Relaxed crystal structures

KFeTi2O6 (Immm), relaxed in r2SCAN:
{"group": "Immm", "cell": {"a": 3.777, "b": 15.935, "c": 8.935}, "sites": [["K", "4i", 0, 0, 0.2717], ["Fe", "4h", 0, 0.3203, 0.5], ["Ti", "8l", 0, 0.3141, 0.1661], ["O", "4g", 0, 0.3854, 0], ["O", "8l", 0, 0.3872, 0.3214], ["O", "4g", 0, 0.2172, 0], ["O", "8l", 0, 0.2168, 0.3302]]}

CsAlTi2O6 (Immm), relaxed in r2SCAN:
{"group": "Immm", "cell": {"a": 3.769, "b": 17.182, "c": 8.745}, "sites": [["Cs", "4i", 0, 0, 0.2621], ["Al", "4h", 0, 0.3037, 0.5], ["Ti", "8l", 0, 0.3112, 0.1673], ["O", "4g", 0, 0.3792, 0], ["O", "8l", 0, 0.3709, 0.335], ["O", "4g", 0, 0.2212, 0], ["O", "8l", 0, 0.2204, 0.3385]]}

CsAlTi2O6 (R3m), relaxed in r2SCAN:
{"group": "R3m", "cell": {"a": 5.909, "c": 27.732}, "sites": [["Cs", "3a", 0, 0, 0.4585], ["Cs", "3a", 0, 0, 0.8801], ["Al", "3a", 0, 0, 0.0634], ["Al", "3a", 0, 0, 0.5784], ["Ti", "3a", 0, 0, 0.1948], ["Ti", "9b", 0.5028, 0.4972, 0.0015], ["O", "3a", 0, 0, 0.1267], ["O", "3a", 0, 0, 0.7075], ["O", "3a", 0, 0, 0.3033], ["O", "9b", 0.1622, 0.8378, 0.0387], ["O", "9b", 0.8078, 0.1922, 0.9626], ["O", "9b", 0.1714, 0.8286, 0.2131]]}

KFeTi2O6 (Amm2), relaxed in r2SCAN:
{"group": "Amm2", "cell": {"a": 8.907, "b": 3.778, "c": 15.874}, "sites": [["K", "4c", 0.2262, 0, 0.7355], ["Fe", "4c", 0.1602, 0, 0.0608], ["Ti", "2b", 0.5, 0, 0.0646], ["Ti", "2a", 0, 0, 0.4278], ["Ti", "4c", 0.3334, 0, 0.4294], ["O", "2a", 0, 0, 0.1345], ["O", "4c", 0.3373, 0, 0.1315], ["O", "2a", 0, 0, 0.9538], ["O", "4c", 0.3377, 0, 0.9588], ["O", "2b", 0.5, 0, 0.3595], ["O", "4c", 0.1691, 0, 0.3568], ["O", "2b", 0.5, 0, 0.5267], ["O", "4c", 0.1651, 0, 0.5226]]}

KFeTi2O6 (Imm2), relaxed in r2SCAN:
{"group": "Imm2", "cell": {"a": 8.894, "b": 3.771, "c": 15.726}, "sites": [["K", "4c", 0.2864, 0, 0.7375], ["Fe", "4c", 0.1598, 0, 0.0596], ["Ti", "2b", 0, 0.5, 0.5655], ["Ti", "2b", 0, 0.5, 0.9229], ["Ti", "4c", 0.1671, 0, 0.4289], ["O", "2a", 0, 0, 0.1344], ["O", "4c", 0.3358, 0, 0.1319], ["O", "2a", 0, 0, 0.9512], ["O", "4c", 0.3387, 0, 0.9575], ["O", "2a", 0, 0, 0.3563], ["O", "4c", 0.328, 0, 0.3539], ["O", "2a", 0, 0, 0.5267], ["O", "4c", 0.3353, 0, 0.5209]]}

NaFeTi2O6 (Amm2), relaxed in r2SCAN:
{"group": "Amm2", "cell": {"a": 8.923, "b": 3.735, "c": 14.642}, "sites": [["Na", "4c", 0.2332, 0, 0.73], ["Fe", "4c", 0.1601, 0, 0.0595], ["Ti", "2b", 0.5, 0, 0.0686], ["Ti", "2a", 0, 0, 0.4115], ["Ti", "4c", 0.3336, 0, 0.4184], ["O", "2a", 0, 0, 0.1371], ["O", "4c", 0.3344, 0, 0.1394], ["O", "2a", 0, 0, 0.9395], ["O", "4c", 0.3384, 0, 0.9518], ["O", "2b", 0.5, 0, 0.344], ["O", "4c", 0.173, 0, 0.3369], ["O", "2b", 0.5, 0, 0.5263], ["O", "4c", 0.1632, 0, 0.517]]}

NaGaTi2O6 (Amm2), no spin, relaxed in r2SCAN:
{"group": "Amm2", "cell": {"a": 8.908, "b": 3.698, "c": 14.701}, "sites": [["Na", "4c", 0.2072, 0, 0.73], ["Ga", "4c", 0.1607, 0, 0.065], ["Ti", "2b", 0.5, 0, 0.0749], ["Ti", "2a", 0, 0, 0.4176], ["Ti", "4c", 0.3339, 0, 0.4224], ["O", "2a", 0, 0, 0.1447], ["O", "4c", 0.3319, 0, 0.1434], ["O", "2a", 0, 0, 0.9499], ["O", "4c", 0.3357, 0, 0.9578], ["O", "2b", 0.5, 0, 0.3488], ["O", "4c", 0.1703, 0, 0.3426], ["O", "2b", 0.5, 0, 0.5302], ["O", "4c", 0.165, 0, 0.5232]]}

NaGaTi2O6 (Amm2), relaxed in r2SCAN:
{"group": "Amm2", "cell": {"a": 8.908, "b": 3.698, "c": 14.701}, "sites": [["Na", "4c", 0.2072, 0, 0.73], ["Ga", "4c", 0.1607, 0, 0.065], ["Ti", "2b", 0.5, 0, 0.0749], ["Ti", "2a", 0, 0, 0.4176], ["Ti", "4c", 0.3339, 0, 0.4224], ["O", "2a", 0, 0, 0.1448], ["O", "4c", 0.3319, 0, 0.1435], ["O", "2a", 0, 0, 0.9499], ["O", "4c", 0.3357, 0, 0.9578], ["O", "2b", 0.5, 0, 0.3488], ["O", "4c", 0.1703, 0, 0.3426], ["O", "2b", 0.5, 0, 0.5302], ["O", "4c", 0.165, 0, 0.5232]]}

KScTi2O6 (Amm2), relaxed in r2SCAN:
{"group": "Amm2", "cell": {"a": 9.051, "b": 3.833, "c": 16.089}, "sites": [["K", "4c", 0.2313, 0, 0.736], ["Sc", "4c", 0.1636, 0, 0.0561], ["Ti", "2b", 0.5, 0, 0.061], ["Ti", "2a", 0, 0, 0.4225], ["Ti", "4c", 0.334, 0, 0.4264], ["O", "2a", 0, 0, 0.1351], ["O", "4c", 0.3448, 0, 0.1295], ["O", "2a", 0, 0, 0.95], ["O", "4c", 0.3399, 0, 0.9552], ["O", "2b", 0.5, 0, 0.3583], ["O", "4c", 0.1703, 0, 0.3544], ["O", "2b", 0.5, 0, 0.5228], ["O", "4c", 0.1654, 0, 0.5136]]}

KGaTi2O6 (Amm2), no spin, relaxed in r2SCAN:
{"group": "Amm2", "cell": {"a": 8.899, "b": 3.742, "c": 15.934}, "sites": [["K", "4c", 0.2102, 0, 0.7355], ["Ga", "4c", 0.1604, 0, 0.0649], ["Ti", "2b", 0.5, 0, 0.0691], ["Ti", "2a", 0, 0, 0.4319], ["Ti", "4c", 0.3336, 0, 0.4325], ["O", "2a", 0, 0, 0.1395], ["O", "4c", 0.3354, 0, 0.1342], ["O", "2a", 0, 0, 0.9622], ["O", "4c", 0.3354, 0, 0.9632], ["O", "2b", 0.5, 0, 0.3632], ["O", "4c", 0.1672, 0, 0.3609], ["O", "2b", 0.5, 0, 0.5295], ["O", "4c", 0.1667, 0, 0.5269]]}

NaGaTi2O6 (Amm2), no spin, relaxed in r2SCAN:
{"group": "Amm2", "cell": {"a": 3.731, "b": 8.84, "c": 15.054}, "sites": [["Na", "4e", 0.5, 0.1922, 0.212], ["Ga", "4d", 0, 0.1601, 0.0582], ["Ti", "2a", 0, 0, 0.5716], ["Ti", "2b", 0.5, 0, 0.9152], ["Ti", "4e", 0.5, 0.3337, 0.9239], ["O", "2a", 0, 0, 0.139], ["O", "4d", 0, 0.33, 0.1379], ["O", "2a", 0, 0, 0.9507], ["O", "4d", 0, 0.3366, 0.9578], ["O", "2b", 0.5, 0, 0.3477], ["O", "4e", 0.5, 0.1728, 0.8457], ["O", "2b", 0.5, 0, 0.528], ["O", "4e", 0.5, 0.1652, 0.0208]]}

NaGaTi2O6 (Pmm2), relaxed in r2SCAN:
{"group": "Pmm2", "cell": {"a": 3.732, "b": 8.874, "c": 7.698}, "sites": [["Na", "2h", 0.5, 0.205, 0.4026], ["Ga", "2g", 0, 0.1601, 0.1091], ["Ti", "1b", 0, 0.5, 0.1311], ["Ti", "1c", 0.5, 0, 0.835], ["Ti", "2h", 0.5, 0.3339, 0.8418], ["O", "1a", 0, 0, 0.267], ["O", "2g", 0, 0.3315, 0.2633], ["O", "1a", 0, 0, 0.9017], ["O", "2g", 0, 0.3356, 0.9107], ["O", "1d", 0.5, 0.5, 0.7007], ["O", "2h", 0.5, 0.1685, 0.6934], ["O", "1d", 0.5, 0.5, 0.0478], ["O", "2h", 0.5, 0.1661, 0.037]]}

NaGaTi2O6 (Pm), no spin, relaxed in r2SCAN:
{"group": "Pm", "cell": {"a": 8.895, "b": 3.724, "c": 7.7, "beta": 90.17}, "sites": [["Na", "1b", 0.8362, 0.5, 0.403], ["Na", "1b", 0.2973, 0.5, 0.4562], ["Ga", "1a", 0.1245, 0, 0.1343], ["Ga", "1a", 0.8004, 0, 0.1062], ["Ti", "1a", 0.4681, 0, 0.1313], ["Ti", "1b", 0.9642, 0.5, 0.8411], ["Ti", "1b", 0.294, 0.5, 0.8582], ["Ti", "1b", 0.6293, 0.5, 0.836], ["O", "1a", -0.0452, 0, 0.2705], ["O", "1a", 0.3028, 0, 0.2746], ["O", "1a", 0.6324, 0, 0.2625], ["O", "1a", 0.962, 0, 0.906], ["O", "1a", 0.2977, 0, 0.922], ["O", "1a", 0.6252, 0, 0.9073], ["O", "1b", 0.4555, 0.5, 0.7036], ["O", "1b", 0.1342, 0.5, 0.7019], ["O", "1b", 0.7959, 0.5, 0.6944], ["O", "1b", 0.4649, 0.5, 0.051], ["O", "1b", 0.1282, 0.5, 0.049], ["O", "1b", 0.7942, 0.5, 0.0347]]}

NaTi2VO6 (Amm2), relaxed in r2SCAN:
{"group": "Amm2", "cell": {"a": 8.925, "b": 3.747, "c": 14.671}, "sites": [["Na", "4c", 0.2358, 0, 0.73], ["V", "4c", 0.1594, 0, 0.0564], ["Ti", "2b", 0.5, 0, 0.0743], ["Ti", "2a", 0, 0, 0.4128], ["Ti", "4c", 0.3351, 0, 0.4219], ["O", "2a", 0, 0, 0.1372], ["O", "4c", 0.3344, 0, 0.1432], ["O", "2a", 0, 0, 0.9469], ["O", "4c", 0.3363, 0, 0.9549], ["O", "2b", 0.5, 0, 0.3468], ["O", "4c", 0.172, 0, 0.3403], ["O", "2b", 0.5, 0, 0.5278], ["O", "4c", 0.1648, 0, 0.5192]]}
